Relaxed point defects in RuS4BiCu (P21)

Each is one defect in a periodic cell, named by the atoms that it adds and removes. Nearby atoms may have rearranged, and its site needn't be the most stable one. Unless it was free, the lattice is the bulk crystal's, which may come from another functional.

S in place of one Ru atom (Bi8Cu8Ru7S33, charge +2), loosely relaxed in r2SCAN:
56
Lattice="4.1424 -5.6936 8.93 -4.1424 -5.6936 -8.93 11.3195 0 1.73" pbc="T T T"
S -0.727 -5.481 -5.783
S 5.017 -5.415 -5.063
Bi 2.406 -5.529 -4.818
Bi 8.07 -5.562 -3.916
Bi -0.903 -8.369 -3.25
Bi -0.935 -2.777 -3.27
Bi 4.722 -8.175 -2.554
S -0.681 -5.907 -2.428
Bi 4.744 -2.942 -2.417
S 2.15 -8.217 -2.176
Cu 1.523 -6.08 -2.14
S 2.157 -2.628 -2.144
S 5.008 -5.745 -1.624
S 7.832 -8.25 -1.304
Cu 7.202 -6.123 -1.279
S 7.774 -2.611 -1.283
S 2.022 -10.665 -0.369
S 2.175 -5.019 -0.201
S 5.08 -8.928 0.049
Ru 1.466 -8.513 0.157
Ru 1.462 -2.828 0.224
S 5.011 -3.449 0.317
S 0.678 -6.318 0.632
S 0.665 -0.632 0.597
S 7.812 -10.69 0.653
Ru 4.239 -5.63 0.661
S 7.855 -5.001 0.68
Ru 7.091 -8.46 1.029
S 3.537 -7.871 1.016
S 10.636 -9.151 1.12
S 10.653 -3.48 1.147
Ru 7.122 -2.809 1.098
S 3.418 -2.293 1.168
Ru 9.894 -11.349 1.512
S 6.344 -6.287 1.465
S 6.439 -0.658 1.518
Ru 9.9 -5.667 1.569
S 9.183 -2.161 1.946
S 9.152 -7.856 1.964
Cu 4.089 -9.077 2.931
S 3.527 -5.467 3.003
Cu 4.203 -3.366 3.065
S 6.277 -8.774 3.292
S 6.387 -3.101 3.393
Cu 9.843 -8.995 3.893
S 9.169 -5.438 3.927
Cu 9.793 -3.297 3.888
Bi 6.584 -5.609 4.119
S 12.042 -8.773 4.207
S 11.992 -3.099 4.235
Bi 12.262 -5.588 5.009
S 3.421 -5.957 6.414
Cu 5.611 -6.206 6.692
S 9.079 -5.958 7.331
Cu 11.292 -6.185 7.725
S 8.3 -5.74 9.258

S in place of one Ru atom (Bi8Cu8Ru7S33, charge -2), loosely relaxed in r2SCAN:
56
Lattice="4.1424 -5.6936 8.93 -4.1424 -5.6936 -8.93 11.3195 0 1.73" pbc="T T T"
S -0.813 -5.471 -5.7
S 5.063 -5.325 -5.078
Bi 2.498 -5.554 -4.794
Bi 8.011 -5.572 -3.901
Bi -0.908 -8.371 -3.255
Bi -1.001 -2.744 -3.284
S -0.616 -5.897 -2.495
Bi 4.701 -8.317 -2.435
Cu 1.598 -6.047 -2.165
Bi 4.746 -2.883 -2.188
S 2.102 -8.235 -2.088
S 2.134 -2.646 -2.103
S 4.935 -5.769 -1.559
Cu 7.137 -6.074 -1.296
S 7.807 -8.205 -1.245
S 7.705 -2.49 -1.147
S 2.112 -10.712 -0.149
S 2.176 -5.028 -0.133
S 5.022 -9.092 0.126
Ru 1.392 -8.533 0.199
Ru 1.442 -2.853 0.269
S 4.947 -3.533 0.518
S 0.652 -6.354 0.567
S 0.656 -0.607 0.583
S 7.752 -10.741 0.676
S 7.823 -4.986 0.651
Ru 4.227 -5.704 0.76
S 3.511 -7.932 1.03
S 10.626 -9.158 1.142
Ru 7.071 -8.49 1.068
S 10.674 -3.455 1.126
Ru 7.113 -2.819 1.201
S 3.473 -2.267 1.29
Ru 9.863 -11.334 1.508
S 6.344 -6.333 1.496
Ru 9.908 -5.636 1.476
S 6.355 -0.634 1.63
S 9.167 -2.125 1.944
S 9.134 -7.836 1.952
Cu 4.081 -9.133 2.934
S 3.54 -5.583 3.089
Cu 4.178 -3.439 3.16
S 6.258 -8.8 3.33
S 6.376 -3.141 3.509
S 9.243 -5.235 3.642
Cu 9.836 -3.069 3.913
Cu 9.753 -8.835 3.975
Bi 6.713 -5.645 4.196
S 11.967 -8.745 4.275
S 12.015 -3.097 4.3
Bi 12.234 -5.648 4.994
S 9.212 -5.47 6.336
S 3.443 -5.941 6.429
Cu 5.633 -6.206 6.875
Cu 11.161 -6.028 7.568
S 8.882 -6.377 8.162

S in place of one Ru atom (Bi8Cu8Ru7S33, charge +1, atomic moments summing to 0.8 μB), loosely relaxed in r2SCAN:
56
Lattice="4.1424 -5.6936 8.93 -4.1424 -5.6936 -8.93 11.3195 0 1.73" pbc="T T T"
S -0.73 -5.458 -5.709
S 5.016 -5.406 -5.053
Bi 2.395 -5.53 -4.871
Bi 8.084 -5.581 -3.941
Bi -0.976 -2.788 -3.277
Bi -0.86 -8.344 -3.247
Bi 4.758 -8.088 -2.561
S -0.659 -5.885 -2.412
Bi 4.762 -2.915 -2.374
S 2.175 -8.151 -2.169
Cu 1.553 -6.002 -2.149
S 2.171 -2.684 -2.1
S 5.024 -5.671 -1.583
S 7.88 -8.19 -1.297
Cu 7.217 -6.068 -1.273
S 7.717 -2.57 -1.251
S 2.04 -10.676 -0.481
S 2.182 -5.039 -0.148
S 5.168 -8.863 -0.042
Ru 1.491 -8.536 0.146
Ru 1.44 -2.863 0.269
S 4.967 -3.416 0.403
S 0.691 -6.355 0.633
S 0.666 -0.686 0.58
S 7.827 -10.683 0.672
Ru 4.253 -5.642 0.702
S 7.861 -4.971 0.704
Ru 7.15 -8.423 1.038
S 3.595 -7.897 0.953
S 10.665 -9.152 1.117
S 10.663 -3.47 1.148
Ru 7.12 -2.785 1.133
S 3.408 -2.398 1.369
Ru 9.913 -11.349 1.521
S 6.368 -6.281 1.476
S 6.387 -0.604 1.488
Ru 9.919 -5.655 1.578
S 9.185 -7.847 1.974
S 9.177 -2.151 1.954
Cu 4.099 -9.092 2.866
S 3.503 -5.664 3.052
Cu 4.243 -3.602 3.138
S 6.278 -8.762 3.271
S 6.395 -3.095 3.418
Cu 9.858 -8.992 3.907
S 9.21 -5.425 3.905
Cu 9.796 -3.269 3.896
Bi 6.626 -5.607 4.117
S 12.062 -8.787 4.202
S 11.988 -3.132 4.276
Bi 12.232 -5.642 5.024
S 3.369 -5.957 6.41
Cu 5.529 -6.326 6.618
S 9.007 -5.868 7.122
Cu 11.15 -6.148 7.772
S 8.054 -5.713 8.971
